Relaxed structures: RhTeBr

In a sheet of RhTeBr, one Br atom in 12 was replaced by O or S. All runs used one cell of 36 atoms, in which the atoms and the in-plane lattice relaxed.

A sheet of RhTeBr, relaxed in HSE06:
36
Lattice="6.7541 -11.1842 0 6.7541 11.1842 0 0 0 15.9336" pbc="T T F"
Br 4.445 -3.728 6.517
Br 11.199 -3.728 6.517
Br 4.445 0 6.517
Br 11.199 0 6.517
Br 4.445 3.728 6.517
Br 11.199 3.728 6.517
Te 7.826 -9.32 6.655
Te 7.826 -5.592 6.655
Te 7.826 -1.864 6.655
Te 7.826 1.864 6.655
Te 7.826 5.592 6.655
Te 7.826 9.32 6.655
Rh 6.643 -7.456 7.967
Rh 10.036 -5.592 7.967
Rh 6.643 -3.728 7.967
Rh 3.281 -1.864 7.967
Rh 10.036 -1.864 7.967
Rh 6.643 0 7.967
Rh 13.397 0 7.967
Rh 3.281 1.864 7.967
Rh 10.036 1.864 7.967
Rh 6.643 3.728 7.967
Rh 10.036 5.592 7.967
Rh 6.643 7.456 7.967
Te 8.852 -7.456 9.279
Te 8.852 -3.728 9.279
Te 2.098 0 9.279
Te 8.852 0 9.279
Te 8.852 3.728 9.279
Te 8.852 7.456 9.279
Br 5.479 -5.592 9.417
Br 5.479 -1.864 9.417
Br 12.233 -1.864 9.417
Br 5.479 1.864 9.417
Br 12.233 1.864 9.417
Br 5.479 5.592 9.417

A sheet of RhTeBr, relaxed in PBEsol:
36
Lattice="6.7488 -11.1468 0 6.7488 11.1468 0 0 0 15.9336" pbc="T T F"
Br 4.453 -3.716 6.539
Br 11.202 -3.716 6.539
Br 4.453 0 6.539
Br 11.202 0 6.539
Br 4.453 3.716 6.539
Br 11.202 3.716 6.539
Te 7.822 -9.289 6.662
Te 7.822 -5.573 6.662
Te 7.822 -1.858 6.662
Te 7.822 1.858 6.662
Te 7.822 5.573 6.662
Te 7.822 9.289 6.662
Rh 6.639 -7.431 7.959
Rh 10.026 -5.573 7.974
Rh 6.639 -3.716 7.959
Rh 3.278 -1.858 7.974
Rh 10.026 -1.858 7.974
Rh 6.639 0 7.959
Rh 13.388 0 7.959
Rh 3.278 1.858 7.974
Rh 10.026 1.858 7.974
Rh 6.639 3.716 7.959
Rh 10.026 5.573 7.974
Rh 6.639 7.431 7.959
Te 8.843 -7.431 9.272
Te 8.843 -3.716 9.272
Te 2.094 0 9.272
Te 8.843 0 9.272
Te 8.843 3.716 9.272
Te 8.843 7.431 9.272
Br 5.464 -5.573 9.395
Br 5.464 -1.858 9.395
Br 12.213 -1.858 9.395
Br 5.464 1.858 9.395
Br 12.213 1.858 9.395
Br 5.464 5.573 9.395

A sheet of RhTeBr, relaxed in r2SCAN:
36
Lattice="6.7824 -11.2191 0 6.7824 11.2191 0 0 0 15.9336" pbc="T T F"
Br 4.474 -3.74 6.492
Br 11.256 -3.74 6.492
Br 4.474 0 6.492
Br 11.256 0 6.492
Br 4.474 3.74 6.492
Br 11.256 3.74 6.492
Te 7.861 -9.349 6.639
Te 7.861 -5.61 6.639
Te 7.861 -1.87 6.639
Te 7.861 1.87 6.639
Te 7.861 5.61 6.639
Te 7.861 9.349 6.639
Rh 6.686 -7.479 7.955
Rh 10.062 -5.61 7.979
Rh 6.686 -3.74 7.955
Rh 3.28 -1.87 7.979
Rh 10.062 -1.87 7.979
Rh 6.686 0 7.955
Rh 13.468 0 7.955
Rh 3.28 1.87 7.979
Rh 10.062 1.87 7.979
Rh 6.686 3.74 7.955
Rh 10.062 5.61 7.979
Rh 6.686 7.479 7.955
Te 8.888 -7.479 9.294
Te 8.888 -3.74 9.294
Te 2.105 0 9.294
Te 8.888 0 9.294
Te 8.888 3.74 9.294
Te 8.888 7.479 9.294
Br 5.492 -5.61 9.442
Br 5.492 -1.87 9.442
Br 12.275 -1.87 9.442
Br 5.492 1.87 9.442
Br 12.275 1.87 9.442
Br 5.492 5.61 9.442

A sheet of RhTeBr, relaxed in r2SCAN+D3(BJ):
36
Lattice="6.7425 -11.1547 0 6.7425 11.1547 0 0 0 15.9336" pbc="T T F"
Br 4.449 -3.718 6.479
Br 11.191 -3.718 6.479
Br 4.449 0 6.479
Br 11.191 0 6.479
Br 4.449 3.718 6.479
Br 11.191 3.718 6.479
Te 7.815 -9.296 6.632
Te 7.815 -5.577 6.632
Te 7.815 -1.859 6.632
Te 7.815 1.859 6.632
Te 7.815 5.577 6.632
Te 7.815 9.296 6.632
Rh 6.642 -7.436 7.954
Rh 10.008 -5.577 7.979
Rh 6.642 -3.718 7.954
Rh 3.265 -1.859 7.979
Rh 10.008 -1.859 7.979
Rh 6.642 0 7.954
Rh 13.384 0 7.954
Rh 3.265 1.859 7.979
Rh 10.008 1.859 7.979
Rh 6.642 3.718 7.954
Rh 10.008 5.577 7.979
Rh 6.642 7.436 7.954
Te 8.835 -7.436 9.302
Te 8.835 -3.718 9.302
Te 2.092 0 9.302
Te 8.835 0 9.302
Te 8.835 3.718 9.302
Te 8.835 7.436 9.302
Br 5.458 -5.577 9.454
Br 5.458 -1.859 9.454
Br 12.201 -1.859 9.454
Br 5.458 1.859 9.454
Br 12.201 1.859 9.454
Br 5.458 5.577 9.454

O substituting for Br in a sheet of RhTeBr, 1 in 12, spin-polarized, relaxed in HSE06:
36
Lattice="6.6696 -11.1248 0 6.6696 11.1248 0 0 0 15.9336" pbc="T T F"
Br 4.352 -0.073 6.367
Br 4.352 3.781 6.367
Br 4.374 -3.756 6.558
Br 11.043 -3.661 6.558
Br 11.089 0.003 6.571
Te 7.774 1.854 6.574
Br 11.089 3.705 6.571
Te 7.707 -5.546 6.698
Te 7.686 -1.838 6.708
Te 1.127 1.854 6.704
Te 7.686 5.546 6.708
Te 7.707 9.254 6.698
Rh 6.47 0.112 7.909
Rh 3.424 1.854 7.921
Rh 6.47 3.596 7.909
Rh 6.61 -7.434 8.036
Rh 9.925 -5.543 7.971
Rh 6.531 -3.703 8.038
Rh 3.255 -1.874 7.971
Rh 9.881 -1.816 8.036
Rh 13.28 0.017 8.036
Rh 9.912 1.854 8.004
Rh 9.881 5.524 8.036
Rh 6.531 7.412 8.038
O 5.423 1.854 8.545
Te 8.86 -7.453 9.296
Te 8.741 -3.708 9.341
Te 2.19 0.037 9.296
Te 8.644 0.053 9.301
Te 8.644 3.656 9.301
Te 8.741 7.417 9.341
Br 5.409 -5.579 9.497
Br 5.4 -1.759 9.453
Br 12.079 -1.838 9.497
Br 12.091 1.854 9.501
Br 5.4 5.467 9.453

O substituting for Br in a sheet of RhTeBr, 1 in 12, spin-polarized, relaxed in PBEsol:
36
Lattice="6.6534 -11.091 0 6.6534 11.091 0 0 0 15.9336" pbc="T T F"
Br 4.338 -0.094 6.369
Br 4.338 3.791 6.369
Br 4.368 -3.755 6.578
Br 11.022 -3.639 6.578
Br 11.075 0.006 6.598
Te 7.762 1.849 6.583
Br 11.075 3.691 6.598
Te 7.686 -5.529 6.702
Te 7.663 -1.832 6.716
Te 1.145 1.848 6.713
Te 7.663 5.529 6.716
Te 7.686 9.226 6.702
Rh 6.446 0.118 7.904
Rh 3.444 1.848 7.935
Rh 6.446 3.579 7.904
Rh 6.604 -7.416 8.03
Rh 9.897 -5.519 7.971
Rh 6.509 -3.697 8.032
Rh 3.244 -1.875 7.971
Rh 9.853 -1.8 8.049
Rh 13.257 0.022 8.03
Rh 9.889 1.849 8.024
Rh 9.853 5.497 8.049
Rh 6.509 7.394 8.032
O 5.42 1.849 8.529
Te 8.714 -3.692 9.334
Te 2.197 0.037 9.285
Te 8.611 0.055 9.299
Te 8.611 3.642 9.299
Te 2.197 3.66 9.285
Te 8.714 7.389 9.334
Br 5.378 -1.751 9.427
Br 5.378 5.448 9.427
Br 5.385 -5.569 9.474
Br 12.038 -1.825 9.474
Br 12.056 1.848 9.489

O substituting for Br in a sheet of RhTeBr, 1 in 12, spin-polarized, relaxed in r2SCAN:
36
Lattice="6.6874 -11.1612 0 6.6874 11.1612 0 0 0 15.9336" pbc="T T F"
Br 4.367 -0.083 6.326
Br 4.367 3.803 6.326
Br 4.391 -3.774 6.532
Br 11.078 -3.667 6.532
Br 11.128 0.007 6.552
Te 7.792 1.86 6.562
Br 11.128 3.714 6.552
Te 7.729 -5.566 6.681
Te 7.702 -1.845 6.693
Te 1.146 1.86 6.691
Te 7.702 5.566 6.693
Te 7.729 9.286 6.681
Rh 6.49 0.119 7.902
Rh 3.448 1.86 7.945
Rh 6.49 3.602 7.902
Rh 6.651 -7.462 8.026
Rh 9.938 -5.555 7.978
Rh 6.559 -3.722 8.026
Rh 3.251 -1.886 7.978
Rh 13.338 0.022 8.026
Rh 9.92 1.86 8.022
Rh 6.559 7.443 8.026
Rh 9.889 -1.815 8.052
Rh 9.889 5.536 8.052
O 5.441 1.86 8.548
Te 8.895 -7.474 9.309
Te 2.208 0.033 9.309
Te 8.656 0.054 9.32
Te 8.656 3.666 9.32
Te 8.76 -3.718 9.356
Te 8.76 7.438 9.356
Br 5.414 -5.601 9.521
Br 5.404 -1.766 9.48
Br 12.101 -1.84 9.521
Br 12.117 1.86 9.531
Br 5.404 5.487 9.48

O substituting for Br in a sheet of RhTeBr, 1 in 12, spin-polarized, relaxed in r2SCAN+D3(BJ):
36
Lattice="6.6488 -11.1017 0 6.6488 11.1017 0 0 0 15.9336" pbc="T T F"
Br 4.342 -0.08 6.314
Br 4.342 3.781 6.314
Br 4.366 -3.753 6.518
Br 11.015 -3.648 6.518
Br 11.065 0.006 6.539
Br 11.065 3.695 6.539
Te 7.747 1.85 6.556
Te 7.685 -5.537 6.673
Te 7.659 -1.838 6.684
Te 1.137 1.85 6.683
Te 7.659 5.538 6.684
Te 7.685 9.237 6.673
Rh 6.449 0.115 7.903
Rh 3.429 1.85 7.948
Rh 6.449 3.586 7.903
Rh 6.606 -7.422 8.025
Rh 9.886 -5.527 7.978
Rh 6.516 -3.704 8.025
Rh 3.237 -1.874 7.978
Rh 13.255 0.021 8.025
Rh 9.868 1.85 8.022
Rh 6.516 7.404 8.025
Rh 9.836 -1.807 8.051
Rh 9.836 5.507 8.051
O 5.41 1.85 8.561
Te 8.842 -7.435 9.318
Te 2.193 0.034 9.318
Te 8.607 0.053 9.327
Te 8.607 3.648 9.327
Te 8.71 -3.7 9.362
Te 8.71 7.4 9.362
Br 5.381 -5.571 9.534
Br 5.376 -1.756 9.494
Br 12.03 -1.83 9.534
Br 12.044 1.85 9.543
Br 5.376 5.457 9.494

S substituting for Br in a sheet of RhTeBr, 1 in 12, spin-polarized, relaxed in HSE06:
36
Lattice="6.7223 -11.2082 0 6.7223 11.2082 0 0 0 15.9336" pbc="T T F"
Br 4.403 -0.052 6.442
Br 4.403 3.788 6.442
Br 4.422 -3.756 6.544
Br 11.144 -3.716 6.544
Te 7.782 -9.34 6.65
Br 11.136 0.003 6.561
Br 11.136 3.733 6.561
Te 7.778 -5.609 6.675
Te 7.791 -1.913 6.653
Te 7.791 1.868 6.665
Te 7.791 5.649 6.653
Te 7.778 9.345 6.675
Rh 3.347 1.868 7.945
Rh 6.631 -7.482 8
Rh 9.994 -5.596 7.966
Rh 6.601 -3.756 7.998
Rh 3.272 -1.876 7.966
Rh 9.978 -1.857 8.007
Rh 6.574 0.016 7.973
Rh 13.353 0.01 8
Rh 9.98 1.868 8.007
Rh 6.574 3.72 7.973
Rh 9.978 5.593 8.007
Rh 6.601 7.493 7.998
S 5.501 1.868 8.89
Te 8.863 -7.489 9.276
Te 8.812 -3.745 9.306
Te 2.141 0.017 9.276
Te 8.778 0.006 9.304
Te 8.778 3.73 9.304
Te 8.812 7.481 9.306
Br 5.447 -1.856 9.435
Br 5.447 5.592 9.435
Br 5.456 -5.622 9.457
Br 12.179 -1.85 9.457
Br 12.175 1.868 9.456

S substituting for Br in a sheet of RhTeBr, 1 in 12, spin-polarized, relaxed in PBEsol:
36
Lattice="6.7089 -11.1721 0 6.7089 11.1721 0 0 0 15.9336" pbc="T T F"
Br 4.399 -0.064 6.457
Br 4.399 3.788 6.457
Br 4.417 -3.75 6.561
Br 11.126 -3.698 6.561
Br 11.126 0.006 6.584
Br 11.126 3.718 6.584
Te 7.78 -9.31 6.654
Te 7.763 -5.588 6.676
Te 7.775 -1.904 6.654
Te 7.775 1.862 6.678
Te 7.775 5.628 6.654
Te 7.763 9.312 6.676
Rh 6.625 -7.459 7.991
Rh 9.971 -5.571 7.969
Rh 6.583 -3.744 7.987
Rh 3.262 -1.877 7.969
Rh 9.954 -1.843 8.016
Rh 6.558 0.015 7.977
Rh 13.334 0.011 7.991
Rh 3.361 1.862 7.962
Rh 9.96 1.862 8.021
Rh 6.558 3.709 7.977
Rh 9.954 5.567 8.016
Rh 6.583 7.468 7.987
S 5.49 1.862 8.905
Te 8.85 -7.462 9.267
Te 8.788 -3.727 9.297
Te 2.141 0.014 9.267
Te 8.757 0.008 9.304
Te 8.757 3.716 9.304
Te 8.788 7.451 9.297
Br 5.436 -5.605 9.427
Br 5.422 -1.857 9.41
Br 12.145 -1.843 9.427
Br 12.149 1.862 9.434
Br 5.422 5.581 9.41

S substituting for Br in a sheet of RhTeBr, 1 in 12, spin-polarized, relaxed in r2SCAN:
36
Lattice="6.7425 -11.2372 0 6.7425 11.2372 0 0 0 15.9336" pbc="T T F"
Br 4.42 -0.061 6.407
Br 4.42 3.806 6.407
Br 4.441 -3.771 6.516
Br 11.184 -3.721 6.516
Br 11.181 0.006 6.537
Br 11.181 3.74 6.537
Te 7.819 -9.364 6.632
Te 7.811 -1.913 6.632
Te 7.811 5.659 6.632
Te 7.803 -5.623 6.655
Te 7.814 1.873 6.654
Te 7.803 9.368 6.655
Rh 6.673 -7.503 7.987
Rh 10.01 -5.606 7.974
Rh 6.632 -3.768 7.982
Rh 3.267 -1.886 7.974
Rh 9.989 -1.855 8.018
Rh 6.601 0.022 7.975
Rh 13.415 0.011 7.987
Rh 3.364 1.873 7.973
Rh 9.996 1.873 8.022
Rh 6.601 3.724 7.975
Rh 9.989 5.601 8.018
Rh 6.632 7.514 7.982
S 5.516 1.873 8.927
Te 8.895 -7.503 9.293
Te 8.833 -3.75 9.318
Te 2.153 0.012 9.293
Te 8.801 0.009 9.326
Te 8.801 3.737 9.326
Te 8.833 7.496 9.318
Br 5.463 -5.637 9.476
Br 5.45 -1.865 9.46
Br 12.205 -1.854 9.476
Br 12.209 1.873 9.482
Br 5.45 5.611 9.46

S substituting for Br in a sheet of RhTeBr, 1 in 12, spin-polarized, relaxed in r2SCAN+D3(BJ):
36
Lattice="6.7033 -11.1764 0 6.7033 11.1764 0 0 0 15.9336" pbc="T T F"
Br 4.397 -0.059 6.395
Br 4.397 3.784 6.395
Br 4.416 -3.75 6.502
Br 11.119 -3.701 6.502
Br 11.116 0.005 6.524
Br 11.116 3.72 6.524
Te 7.772 -9.314 6.622
Te 7.759 -5.593 6.646
Te 7.767 -1.904 6.623
Te 7.767 5.63 6.623
Te 7.759 9.319 6.646
Te 7.766 1.863 6.651
Rh 6.629 -7.462 7.986
Rh 9.957 -5.576 7.974
Rh 6.59 -3.748 7.98
Rh 3.253 -1.875 7.974
Rh 9.935 -1.845 8.018
Rh 6.56 0.017 7.978
Rh 13.332 0.011 7.986
Rh 3.346 1.863 7.975
Rh 9.941 1.863 8.024
Rh 6.56 3.709 7.978
Rh 9.935 5.571 8.018
Rh 6.59 7.474 7.98
S 5.483 1.863 8.941
Te 8.842 -7.463 9.3
Te 8.782 -3.731 9.325
Te 2.139 0.012 9.3
Te 8.75 0.008 9.335
Te 8.75 3.717 9.335
Te 8.782 7.457 9.325
Br 5.43 -5.606 9.488
Br 5.418 -1.857 9.475
Br 12.133 -1.844 9.488
Br 12.136 1.863 9.494
Br 5.418 5.583 9.475
